Relaxed crystal structures

RbNaB2Cl8 (R-3m), relaxed in r2SCAN+rVV10:
{"group": "R-3m", "cell": {"a": 6.45, "c": 23.571}, "sites": [["Rb", "3a", 0, 0, 0], ["Na", "3b", 0, 0, 0.5], ["B", "6c", 0, 0, 0.2301], ["Cl", "6c", 0, 0, 0.1524], ["Cl", "18h", 0.1564, 0.8436, 0.258]]}

RbNa(BH4)2 (R-3m), relaxed in r2SCAN+rVV10:
{"group": "R-3m", "cell": {"a": 4.515, "c": 22.631}, "sites": [["Rb", "3a", 0, 0, 0], ["Na", "3b", 0, 0, 0.5], ["B", "6c", 0, 0, 0.2403], ["H", "6c", 0, 0, 0.2945], ["H", "18h", 0.8524, 0.1476, 0.2225]]}

RbNa3HF3 (Pm-3m), relaxed in r2SCAN:
{"group": "Pm-3m", "cell": {"a": 5.088}, "sites": [["Rb", "1a", 0, 0, 0], ["Na", "3c", 0, 0.5, 0.5], ["H", "1b", 0.5, 0.5, 0.5], ["F", "3d", 0.5, 0, 0]]}

RbNa3HF3 (Pm-3m), relaxed in r2SCAN+rVV10:
{"group": "Pm-3m", "cell": {"a": 5.062}, "sites": [["Rb", "1a", 0, 0, 0], ["Na", "3c", 0, 0.5, 0.5], ["H", "1b", 0.5, 0.5, 0.5], ["F", "3d", 0.5, 0, 0]]}

RbNa2HF2 (I-4m2), relaxed in r2SCAN:
{"group": "I-4m2", "cell": {"a": 4.235, "c": 11.433}, "sites": [["Rb", "2a", 0, 0, 0], ["F", "2b", 0, 0, 0.5], ["H", "2c", 0, 0.5, 0.25], ["F", "2d", 0, 0.5, 0.75], ["Na", "4e", 0, 0, 0.3089]]}

RbNaF2 (P4/nmm), relaxed in r2SCAN+rVV10:
{"group": "P4/nmm", "origin": 2, "cell": {"a": 4.14, "c": 8.152}, "sites": [["F", "2a", 0.75, 0.25, 0], ["Na", "2c", 0.25, 0.25, 0.086], ["F", "2c", 0.25, 0.25, 0.351], ["Rb", "2c", 0.25, 0.25, 0.6804]]}
